Relaxed point defects in MgGa2O4 (P4122)

Each is one defect in a periodic cell, named by the atoms that it adds and removes. Nearby atoms may have rearranged, and its site needn't be the most stable one. Unless it was free, the lattice is the bulk crystal's, which may come from another functional.

N in place of one O atom (Ga32Mg16NO63, charge -1), loosely relaxed in r2SCAN:
112
Lattice="5.8497 5.8497 -8.2637 5.8497 -5.8497 -8.2637 -5.8497 5.8497 -8.2637" pbc="T T T"
Mg 4.426 5.853 -22.726
O 4.344 3.005 -20.738
Ga 2.928 4.432 -20.658
Mg 5.856 4.423 -20.662
O 4.344 5.783 -20.674
O 7.357 3.004 -20.582
O 2.844 4.352 -18.684
O 5.921 1.505 -18.59
Ga 7.27 2.926 -18.597
O 5.919 4.351 -18.619
O 2.839 1.506 -18.492
O 8.694 1.505 -18.514
O 2.845 7.353 -18.516
Ga 4.376 4.373 -17.568
O 1.476 0.041 -16.573
O 7.365 2.843 -16.616
O 1.471 2.87 -16.634
O 1.507 8.69 -16.607
O 4.373 0.043 -16.548
O 7.361 0.064 -16.548
O 10.193 0.063 -16.516
Mg 0.006 1.433 -16.521
Ga 2.918 1.418 -16.455
Mg 5.842 1.438 -16.529
Ga 8.776 1.42 -16.528
O 4.383 2.867 -16.493
O 1.504 5.913 -16.543
O 4.348 5.921 -16.521
Mg 0.003 7.279 -16.529
Ga 2.925 7.264 -16.528
Ga 1.488 4.36 -15.488
Ga 7.31 4.356 -15.488
N 3.026 1.516 -14.558
Mg 4.416 0.015 -14.468
O -0.085 1.504 -14.467
O 5.836 1.495 -14.487
O 8.863 1.503 -14.545
Ga -1.412 2.919 -14.462
Ga 4.372 2.871 -14.46
Mg -1.431 5.846 -14.46
Mg 4.421 5.841 -14.465
O -0.063 7.352 -14.477
O 3.01 7.354 -14.545
Ga -1.416 8.775 -14.46
O 8.857 -1.506 -14.382
O -0.066 4.349 -14.446
O 5.769 4.323 -14.445
O 2.998 4.405 -14.372
O -0.062 10.19 -14.448
Ga 1.538 1.484 -13.477
Ga 7.339 1.477 -13.432
Ga 1.485 7.327 -13.43
O 4.345 -2.843 -12.477
O -1.508 3.01 -12.473
Ga 2.919 -1.401 -12.403
Mg 5.851 -1.434 -12.397
O 1.494 -0.067 -12.368
O 4.361 -0.08 -12.388
O 7.36 -0.068 -12.381
O 4.357 3.031 -12.437
Mg 0.004 4.416 -12.396
Ga 2.921 4.426 -12.399
Mg 5.846 4.411 -12.401
O -1.508 5.789 -12.405
O 1.501 5.792 -12.375
O 4.347 5.791 -12.407
O 7.359 -2.847 -12.316
O 1.496 3.016 -12.299
O 7.361 3.005 -12.313
Ga -1.474 1.478 -11.367
Ga 4.367 1.482 -11.375
Ga -1.489 7.331 -11.342
O 2.844 -1.506 -10.411
O 5.91 -1.502 -10.352
O -3.007 4.338 -10.418
O 2.843 4.351 -10.403
O 5.911 -4.345 -10.322
Ga 7.273 -2.924 -10.323
Mg 1.431 0.001 -10.336
Mg 7.279 -0.002 -10.331
O 0.06 1.504 -10.31
O 5.912 1.504 -10.316
Ga 1.421 2.924 -10.339
Ga 7.269 2.924 -10.33
O 0.065 4.341 -10.348
O 5.915 4.343 -10.347
Mg 1.43 5.849 -10.33
O 2.844 1.502 -10.245
Ga 4.371 -1.482 -9.302
Ga -1.478 4.363 -9.305
Ga 4.373 4.372 -9.302
O 1.503 0.058 -8.273
Mg 0.001 1.431 -8.265
Ga 2.924 1.415 -8.267
O 1.507 2.842 -8.344
O 4.342 -3.005 -8.188
O 4.346 0.063 -8.25
O -1.504 2.836 -8.186
O 4.346 2.842 -8.183
Ga -4.363 4.382 -7.234
Ga 1.477 4.376 -7.235
O 3.009 1.504 -6.281
O -0.06 1.501 -6.213
Ga -1.422 2.924 -6.198
O -0.059 4.339 -6.182
O 3.002 -1.508 -6.118
O -2.84 4.321 -6.118
Ga 1.481 1.478 -5.166
Ga 2.925 -1.422 -4.133
O 1.505 -0.066 -4.121
Ga -1.48 1.481 -3.101
Mg 1.434 0.002 -2.064

N in place of one O atom (Ga32Mg16NO63, charge +1, atomic moments summing to 1.5 μB), loosely relaxed in r2SCAN:
112
Lattice="5.8497 5.8497 -8.2637 5.8497 -5.8497 -8.2637 -5.8497 5.8497 -8.2637" pbc="T T T"
Mg 4.419 5.846 -22.723
O 4.346 3.005 -20.74
Ga 2.93 4.428 -20.663
Mg 5.847 4.415 -20.658
O 4.346 5.784 -20.674
O 7.356 3.01 -20.58
O 2.848 4.342 -18.676
O 5.908 1.511 -18.577
Ga 7.277 2.917 -18.615
O 5.919 4.344 -18.599
O 2.847 1.502 -18.512
O 8.697 1.493 -18.523
O 2.848 7.353 -18.512
Ga 4.372 4.373 -17.568
O 1.517 2.838 -16.61
O 7.388 2.827 -16.643
O 1.512 8.691 -16.609
O 1.509 0.058 -16.543
O 4.35 0.075 -16.51
O 7.351 0.072 -16.529
O 10.198 0.065 -16.509
Mg 0.005 1.426 -16.531
Ga 2.917 1.403 -16.534
Mg 5.855 1.449 -16.53
Ga 8.791 1.406 -16.537
O 1.516 5.914 -16.546
O 4.36 5.886 -16.465
Mg 0.006 7.281 -16.528
Ga 2.924 7.275 -16.528
O 4.353 2.869 -16.404
Ga 1.47 4.37 -15.508
Ga 1.479 10.215 -15.49
Mg 4.422 -0.01 -14.466
O -0.064 1.499 -14.479
O 2.976 1.474 -14.536
O 8.857 1.512 -14.548
O 5.781 1.578 -14.468
Ga -1.399 2.917 -14.463
N 5.896 4.291 -14.544
Mg -1.412 5.855 -14.463
O -0.065 7.356 -14.479
O 2.978 7.381 -14.542
Ga -1.42 8.774 -14.459
O 3.011 -1.503 -14.383
O 8.859 -1.508 -14.382
Ga 4.298 2.867 -14.416
O -0.05 4.342 -14.444
O 2.999 4.341 -14.366
Mg 4.31 5.908 -14.419
O -0.062 10.192 -14.446
Ga 1.451 1.467 -13.408
Ga 7.347 1.48 -13.427
Ga 1.459 7.335 -13.42
O 4.349 -2.847 -12.483
O -1.515 3.002 -12.478
O 4.327 3.011 -12.467
Ga 2.93 -1.42 -12.402
Mg 5.856 -1.437 -12.4
O 1.506 -0.074 -12.378
O 4.353 -0.062 -12.42
O 7.356 -0.063 -12.391
Mg -0.013 4.417 -12.39
Ga 2.89 4.432 -12.369
O -1.518 5.785 -12.411
O 1.492 5.788 -12.375
O 4.334 5.772 -12.407
O 7.361 -2.851 -12.32
O 1.496 3.003 -12.31
O 7.324 3.028 -12.34
Mg 5.795 4.408 -12.273
Ga -1.477 1.476 -11.365
Ga 4.372 1.465 -11.354
Ga -1.477 7.329 -11.367
O 2.852 -1.508 -10.418
O 5.925 -1.508 -10.351
O -3.012 4.342 -10.418
O 2.835 4.345 -10.4
O 5.919 -4.352 -10.324
Ga 7.274 -2.927 -10.335
Mg 1.437 0.004 -10.345
Mg 7.286 -0.001 -10.336
O 0.059 1.499 -10.312
O 2.848 1.512 -10.255
O 5.92 1.508 -10.321
Ga 1.411 2.921 -10.321
Ga 7.276 2.923 -10.32
O 0.058 4.343 -10.341
O 5.914 4.344 -10.301
Mg 1.419 5.85 -10.319
Ga 4.386 -1.482 -9.311
Ga -1.483 4.371 -9.296
Ga 4.357 4.369 -9.277
O 1.533 0.083 -8.309
O 4.35 0.06 -8.257
Mg 0.006 1.424 -8.26
Ga 2.943 1.437 -8.274
O 1.506 2.842 -8.34
O 4.353 -3.006 -8.189
O -1.503 2.836 -8.182
O 4.349 2.84 -8.18
Ga 1.664 -1.477 -7.353
Ga 1.486 4.37 -7.231
O 3.006 1.498 -6.284
O -0.078 1.464 -6.205
Ga -1.422 2.931 -6.201
O -0.06 4.342 -6.187
O 3.055 -1.506 -6.125
Ga 1.483 1.481 -5.174
O 1.465 -0.099 -4.161
Ga 2.924 -1.423 -4.14
Ga -1.477 1.485 -3.098
Mg 1.435 -0.003 -2.062

N in place of one O atom (Ga32Mg16NO63, charge +3), loosely relaxed in r2SCAN:
112
Lattice="5.8497 5.8497 -8.2637 5.8497 -5.8497 -8.2637 -5.8497 5.8497 -8.2637" pbc="T T T"
Mg 4.394 5.847 -22.729
Ga 2.943 4.461 -20.655
O 4.346 5.779 -20.682
O 7.354 3.02 -20.561
Mg 5.837 4.409 -20.649
Ga 4.386 7.303 -19.633
O 2.849 4.336 -18.671
Ga 7.261 2.956 -18.57
O 5.904 4.359 -18.594
O 2.811 1.467 -18.541
O 5.898 1.536 -18.543
O 8.668 1.535 -18.482
O 2.857 7.357 -18.52
Ga 4.371 4.368 -17.549
O 1.509 2.825 -16.612
O 1.534 5.906 -16.55
O 1.542 8.697 -16.613
O 1.48 0.062 -16.521
O 4.335 0.065 -16.505
O 7.32 0.106 -16.502
O 10.17 0.078 -16.51
Ga 2.898 1.388 -16.536
Ga 8.762 1.446 -16.505
Mg 5.839 1.487 -16.502
O 7.34 2.93 -16.545
Ga 2.935 7.248 -16.55
Mg 0.029 7.284 -16.534
O 4.32 2.869 -16.37
O 4.373 5.876 -16.424
Ga 1.475 4.36 -15.518
Ga 1.426 10.221 -15.497
Mg 4.424 -0.012 -14.465
O 2.925 1.421 -14.537
O -0.077 1.484 -14.489
O 8.849 1.521 -14.534
Ga -1.362 2.905 -14.477
Mg -1.354 5.85 -14.474
O -0.031 7.367 -14.485
O 2.999 7.395 -14.536
Ga -1.38 8.788 -14.478
O 2.945 -1.446 -14.379
O 5.74 1.604 -14.448
Ga 4.196 2.774 -14.41
O -0.017 4.338 -14.434
O 3.02 4.316 -14.36
Mg 4.225 5.879 -14.382
O -0.081 10.204 -14.436
Ga 1.413 1.457 -13.399
Ga 7.327 1.491 -13.437
Ga 1.455 7.353 -13.391
O -1.472 2.973 -12.475
O 4.32 3.007 -12.497
O -1.53 8.835 -12.485
Ga 2.905 -1.403 -12.38
Mg 5.839 -1.445 -12.402
O 1.486 -0.074 -12.372
O 4.351 -0.077 -12.431
O 7.342 -0.062 -12.408
O 7.309 3.062 -12.352
Ga -2.857 4.307 -12.418
Mg -0.009 4.423 -12.383
O -1.584 5.789 -12.408
O 1.477 5.8 -12.364
O 4.289 5.778 -12.371
O 7.357 -2.823 -12.309
O 1.492 3.005 -12.312
Ga 2.857 4.431 -12.346
Mg 5.706 4.367 -12.223
Ga 4.385 1.45 -11.368
Ga -1.469 7.332 -11.345
Ga 4.339 7.346 -11.338
O -3.031 4.363 -10.453
O 2.86 -1.503 -10.419
O 5.923 -1.521 -10.364
Mg 1.445 0.016 -10.374
O 2.817 4.354 -10.385
Ga 7.268 -2.925 -10.311
Mg 7.281 -0.007 -10.347
O 0.063 1.502 -10.322
O 2.862 1.536 -10.292
O 5.929 1.511 -10.336
Ga 1.405 2.926 -10.325
Ga 7.274 2.915 -10.32
O 0.05 4.349 -10.336
O 5.916 4.355 -10.299
Mg 1.407 5.872 -10.296
Mg -4.435 5.818 -10.208
Ga 4.391 -1.477 -9.312
Ga -1.481 4.371 -9.299
Ga 4.34 4.39 -9.272
O 1.584 0.115 -8.392
Mg 5.829 -4.423 -8.269
O 4.376 0.065 -8.267
Mg 0.023 1.383 -8.32
Ga 2.988 1.456 -8.339
O 1.501 2.828 -8.325
O 4.351 -3.001 -8.196
O -1.474 2.806 -8.157
O 4.375 2.854 -8.199
Ga 1.747 -1.336 -7.311
Ga 1.48 4.381 -7.253
O 3.097 1.498 -6.336
O 0.215 0.949 -6.191
Ga -1.614 3.046 -6.234
O -0.083 4.234 -6.197
O 3.134 -1.526 -6.112
O 2.986 4.314 -6.116
N 0.573 -0.446 -5.832
Ga 1.724 1.664 -5.186
O 1.349 -0.17 -4.587
O -1.506 2.971 -4.274
O 0.081 1.47 -2.099

N in place of one O atom (Ga32Mg16NO63, charge +2, atomic moments summing to 0.7 μB), loosely relaxed in r2SCAN:
112
Lattice="5.8497 5.8497 -8.2637 5.8497 -5.8497 -8.2637 -5.8497 5.8497 -8.2637" pbc="T T T"
Mg 4.409 5.862 -22.717
O 4.346 3.007 -20.729
Ga 2.932 4.441 -20.668
Mg 5.854 4.423 -20.668
O 4.346 5.792 -20.658
O 7.364 3.013 -20.594
O 5.897 1.51 -18.587
Ga 7.306 2.896 -18.635
O 5.957 4.332 -18.626
O 2.885 4.357 -18.646
Mg 1.467 5.864 -18.585
O 2.839 1.501 -18.521
O 8.691 1.483 -18.524
O 2.867 7.369 -18.446
Ga 4.43 4.113 -17.67
O 7.374 2.814 -16.662
O 1.514 2.852 -16.609
O 1.431 8.775 -16.611
O 4.336 0.018 -16.507
O 1.48 0.073 -16.547
O 7.351 0.065 -16.539
O 10.191 0.076 -16.505
Ga 2.899 1.36 -16.535
Mg 5.854 1.401 -16.53
Ga 8.782 1.407 -16.536
O 1.609 5.954 -16.523
Ga 2.779 7.486 -16.483
O 4.314 2.736 -16.449
O 4.908 5.317 -16.096
Ga 1.456 4.374 -15.502
N 5.607 4.548 -15.131
O 8.845 1.516 -14.55
O 2.957 7.416 -14.555
Mg 4.428 0.014 -14.458
O -0.076 1.511 -14.479
O 2.967 1.481 -14.538
O 5.768 1.606 -14.478
Ga -1.423 2.923 -14.467
Ga 4.288 2.897 -14.467
O -0.075 4.352 -14.455
Mg -1.441 5.856 -14.473
O -0.077 7.359 -14.488
Ga -1.429 8.783 -14.457
O 3.013 -1.496 -14.391
O 8.859 -1.497 -14.374
O 2.965 4.364 -14.354
O -0.08 10.207 -14.428
Mg 4.218 5.981 -14.272
Ga 1.444 1.473 -13.419
Ga 7.328 1.491 -13.44
Ga 1.42 7.336 -13.406
O 4.355 -2.836 -12.475
O -1.537 3.003 -12.476
O 4.352 3.046 -12.515
Ga 2.937 -1.407 -12.403
Mg 5.866 -1.413 -12.383
O 1.509 -0.069 -12.388
O 4.361 -0.049 -12.42
O 7.372 -0.04 -12.373
Mg -0.026 4.411 -12.399
Ga 2.874 4.412 -12.352
O -1.533 5.774 -12.426
O 1.482 5.786 -12.38
O 4.321 5.775 -12.358
O 7.368 -2.831 -12.305
O 1.479 2.995 -12.301
O 7.301 3.044 -12.349
Mg 5.794 4.437 -12.266
Ga -1.477 1.483 -11.354
Ga 4.387 1.493 -11.382
Ga -1.488 7.307 -11.382
O 2.867 -1.513 -10.425
Mg 1.464 0.014 -10.362
Ga 7.24 2.95 -10.352
O -3.026 4.335 -10.417
O 2.822 4.339 -10.398
O 5.915 -4.336 -10.316
Ga 7.269 -2.927 -10.325
O 5.953 -1.484 -10.334
O 0.035 1.47 -10.258
O 2.864 1.536 -10.282
O 5.93 1.516 -10.324
Ga 1.4 2.915 -10.312
O 0.045 4.325 -10.345
O 5.894 4.361 -10.31
Mg 1.411 5.84 -10.323
Ga 4.396 -1.472 -9.314
Ga -1.489 4.345 -9.306
Ga 4.345 4.388 -9.277
O 1.61 0.12 -8.352
Mg 5.838 -4.401 -8.264
O 4.377 0.069 -8.262
Mg 5.834 1.445 -8.271
Ga 2.976 1.462 -8.296
O 1.513 2.855 -8.334
O 4.335 -2.992 -8.191
Mg 0.09 1.425 -8.205
O -1.498 2.761 -8.173
O 4.348 2.859 -8.18
Ga 1.654 -1.46 -7.423
Ga -4.4 4.427 -7.192
Ga 1.497 4.38 -7.229
O 2.998 1.514 -6.286
O -0.102 1.476 -6.178
Ga -1.396 2.967 -6.179
O -0.049 4.359 -6.181
O 2.993 -1.506 -6.14
Ga 1.487 1.494 -5.161
O 1.448 -0.091 -4.163
Ga 2.903 -1.419 -4.148
Ga -1.479 1.506 -3.074
Mg 1.42 0.007 -2.067

N in place of one O atom (Ga80Mg40NO159, atomic moments summing to 0.7 μB), loosely relaxed in r2SCAN:
280
Lattice="5.8497 11.6994 -8.2637 5.8497 11.6994 8.2637 11.6994 -5.8497 -8.2637" pbc="T T T"
Mg 16.105 5.851 -14.461
O 17.452 7.354 -14.468
O 16.041 3.006 -12.476
O 16.037 8.859 -12.473
Ga 14.62 4.43 -12.394
O 13.2 5.785 -12.381
O 16.039 5.784 -12.407
Mg 17.544 10.273 -12.388
O 13.203 8.856 -12.317
O 19.037 8.869 -12.291
Ga 16.069 7.33 -11.362
O 14.541 4.342 -10.408
O 11.769 10.189 -10.351
O 14.542 10.193 -10.41
Mg 13.132 -0.002 -10.328
O 11.764 1.503 -10.314
Ga 13.118 2.923 -10.328
O 11.763 4.344 -10.343
Mg 13.13 5.848 -10.329
O 11.762 7.353 -10.316
O 17.61 7.355 -10.311
Ga 13.122 8.77 -10.334
Ga 18.962 8.784 -10.323
O 17.607 10.204 -10.334
Mg 18.981 11.701 -10.329
O 14.543 1.505 -10.249
O 14.542 7.352 -10.249
O 20.392 13.207 -10.248
Ga 10.221 4.37 -9.296
Ga 16.069 4.368 -9.295
Ga 10.225 10.206 -9.311
Ga 16.067 10.222 -9.293
Mg 11.699 -4.422 -8.257
O 10.195 0.064 -8.25
O 13.204 0.063 -8.277
Mg 11.7 1.431 -8.263
Ga 14.625 1.416 -8.264
O 13.206 2.842 -8.344
O 10.195 5.914 -8.25
O 13.205 5.912 -8.277
Ga 8.776 7.269 -8.265
Mg 11.702 7.279 -8.264
Ga 14.626 7.266 -8.265
Mg 17.548 7.281 -8.262
O 7.358 8.692 -8.344
O 13.208 8.69 -8.348
O 7.342 11.746 -8.304
O 10.218 11.747 -8.263
O 13.21 11.763 -8.282
O 19.055 11.765 -8.276
Mg 11.708 13.14 -8.275
Ga 14.63 13.12 -8.265
Mg 17.552 13.133 -8.264
Ga 20.476 13.12 -8.264
O 19.056 14.544 -8.345
O 10.194 2.843 -8.183
O 16.043 2.841 -8.183
O 16.045 5.912 -8.249
O 10.196 8.691 -8.182
O 16.042 8.693 -8.181
O 16.047 11.765 -8.248
O 16.047 14.545 -8.184
O 21.894 14.544 -8.183
Ga 13.171 -1.478 -7.227
Ga 7.329 4.37 -7.232
Ga 13.179 4.368 -7.23
Ga 7.321 10.225 -7.237
Ga 13.198 10.217 -7.24
Ga 19.03 10.221 -7.23
Ga 19.028 16.071 -7.232
O 8.856 1.507 -6.279
O 14.706 1.503 -6.279
O 8.858 7.365 -6.278
O 14.706 7.357 -6.279
O 14.719 13.205 -6.279
O 20.556 13.205 -6.278
N 8.807 13.284 -6.285
Ga 10.268 -2.925 -6.197
O 11.629 -1.505 -6.179
Mg 10.266 0.001 -6.198
O 11.635 1.505 -6.211
Ga 10.28 2.926 -6.199
O 11.635 4.346 -6.185
Mg 16.117 5.849 -6.198
Mg 10.268 5.851 -6.2
O 5.785 7.356 -6.213
O 11.635 7.353 -6.212
O 17.485 7.353 -6.212
Ga 4.429 8.775 -6.199
Ga 10.284 8.773 -6.199
Ga 16.133 8.774 -6.197
O 5.783 10.198 -6.181
O 11.66 10.175 -6.184
O 17.489 10.194 -6.182
Mg 10.346 11.671 -6.232
Mg 16.126 11.7 -6.197
O 11.671 13.193 -6.219
O 17.49 13.206 -6.212
Ga 10.309 14.61 -6.182
Ga 16.135 14.627 -6.199
O 11.64 16.041 -6.179
O 17.486 16.047 -6.184
Mg 16.116 17.55 -6.2
O 8.852 -1.503 -6.118
O 8.857 4.347 -6.12
O 14.706 4.343 -6.118
O 8.865 10.224 -6.128
O 14.714 10.195 -6.116
O 14.707 16.043 -6.118
O 20.553 16.042 -6.116
Ga 7.329 1.481 -5.165
Ga 13.178 1.479 -5.164
Ga 7.326 7.332 -5.166
Ga 13.179 7.33 -5.165
Ga 13.2 13.18 -5.159
Ga 19.031 13.179 -5.163
Ga 19.021 19.028 -5.164
Ga 7.284 13.188 -5.135
O 4.344 3.006 -4.213
O 10.193 3.009 -4.214
O 16.041 3.006 -4.214
O 10.19 8.867 -4.218
O 16.044 8.855 -4.212
O 10.187 11.66 -4.18
O 10.212 14.727 -4.187
O 16.044 14.705 -4.213
Mg 5.849 -1.432 -4.136
Ga 8.772 -1.418 -4.132
O 7.353 -0.064 -4.12
O 10.191 -0.061 -4.146
O 13.203 -0.061 -4.116
O 7.358 3.01 -4.055
O 13.204 3.008 -4.052
Mg 5.85 4.419 -4.134
Ga 8.775 4.434 -4.135
Mg 11.698 4.42 -4.134
Ga 14.623 4.43 -4.133
O 4.345 5.786 -4.146
O 7.355 5.788 -4.121
O 10.195 5.792 -4.149
O 13.204 5.786 -4.12
O 16.043 5.786 -4.147
O 7.357 8.861 -4.058
O 13.205 8.856 -4.051
Mg 5.844 10.266 -4.128
Ga 8.768 10.295 -4.138
Mg 11.701 10.269 -4.132
Ga 14.626 10.278 -4.13
Mg 17.55 10.266 -4.13
O 7.339 11.632 -4.105
O 13.207 11.634 -4.116
O 16.046 11.635 -4.144
O 19.054 11.635 -4.117
Ga 8.771 16.124 -4.124
Mg 11.701 16.125 -4.124
Ga 14.625 16.131 -4.132
Mg 17.548 16.116 -4.132
O 10.191 17.487 -4.147
O 13.207 17.487 -4.117
O 16.044 17.485 -4.147
O 13.208 14.707 -4.049
O 19.053 14.706 -4.049
Ga 4.373 1.479 -3.099
Ga 10.221 1.482 -3.1
Ga 4.37 7.328 -3.098
Ga 10.218 7.335 -3.102
Ga 16.07 7.328 -3.097
Ga 10.216 13.192 -3.098
Ga 16.072 13.179 -3.098
Ga 10.219 19.028 -3.099
Ga 16.07 19.027 -3.101
O 8.695 4.347 -2.15
Mg 7.283 -0.001 -2.069
O 5.92 1.505 -2.058
O 11.764 1.507 -2.052
Ga 7.273 2.928 -2.071
Ga 13.119 2.926 -2.067
O 2.843 4.342 -2.147
O 5.918 4.348 -2.085
O 11.763 4.346 -2.082
O 14.541 4.345 -2.148
Mg 7.282 5.852 -2.068
Mg 13.13 5.851 -2.068
O 5.917 7.357 -2.055
O 11.762 7.358 -2.056
O 17.613 7.355 -2.052
Ga 7.272 8.778 -2.071
Ga 13.119 8.775 -2.067
Ga 18.97 8.773 -2.062
O 5.912 10.192 -2.077
O 8.698 10.2 -2.15
O 11.759 10.199 -2.086
O 14.542 10.193 -2.146
O 17.614 10.194 -2.079
Mg 7.277 11.699 -2.062
Mg 13.133 11.7 -2.065
O 11.763 13.201 -2.054
Ga 13.118 14.624 -2.065
O 8.693 16.047 -2.136
O 11.769 16.048 -2.073
O 14.544 16.044 -2.146
Mg 13.134 17.551 -2.064
O 11.763 19.052 -2.053
Ga 13.116 20.473 -2.068
O 2.843 1.499 -1.985
O 8.694 1.507 -1.987
O 8.692 7.359 -1.988
O 14.541 7.356 -1.987
O 8.688 13.206 -1.984
O 14.543 13.206 -1.986
O 14.543 19.057 -1.986
Ga 4.375 4.369 -1.035
Ga 10.221 4.371 -1.035
Ga 16.07 4.37 -1.035
Ga 10.22 10.222 -1.03
Ga 16.07 10.218 -1.032
Ga 10.223 16.072 -1.032
O 1.502 2.843 -0.075
O 7.363 2.845 -0.086
O 7.358 8.695 -0.085
O 13.203 8.695 -0.084
O 7.355 14.542 -0.079
O 13.207 14.542 -0.081
Ga 2.933 1.392 -0.008
O 4.347 5.914 0.013
O 7.355 5.914 -0.016
O 10.194 5.915 0.012
O 13.202 5.914 -0.017
O 16.039 5.911 0.013
Mg 5.851 7.282 -0.003
Ga 8.775 7.269 -0.002
Mg 11.699 7.282 -0.002
Ga 14.623 7.269 -0.001
O 7.355 11.764 -0.013
O 10.195 11.765 0.014
O 13.204 11.764 -0.015
Ga 8.776 13.12 0.001
Mg 11.7 13.133 -0.001
Ga 14.625 13.118 -0.001
O 10.196 17.615 0.016
O 13.206 17.615 -0.012
Mg 11.7 18.982 -0.001
O 4.362 2.846 0.069
O 10.193 8.693 0.079
O 16.039 8.694 0.08
O 10.195 14.544 0.081
Ga 7.331 4.369 1.03
Ga 7.328 10.22 1.033
Ga 13.176 10.22 1.032
O 5.786 7.351 2.05
O 8.855 7.356 1.983
O 11.631 7.355 2.049
O 14.691 7.356 1.983
O 8.857 13.206 1.986
Mg 4.417 5.844 2.065
Ga 4.429 8.772 2.065
Ga 10.278 8.776 2.064
O 5.784 10.193 2.078
O 8.856 10.194 2.145
O 11.633 10.196 2.078
Mg 10.268 11.701 2.066
O 11.636 13.205 2.051
Ga 10.281 14.625 2.066
O 8.857 16.044 2.147
O 11.636 16.046 2.079
Mg 10.268 17.55 2.066
O 3 4.337 2.151
Ga 7.328 7.33 3.098
Ga 7.329 13.18 3.098
O 10.192 8.856 4.049
Mg 5.847 10.266 4.128
Ga 8.773 10.28 4.129
O 7.353 11.634 4.142
O 10.193 11.635 4.118
Ga 8.775 16.13 4.133
O 7.354 8.856 4.21
O 7.357 14.704 4.215
O 8.693 10.19 6.113
O 5.909 10.189 6.176
Mg 7.274 11.695 6.19
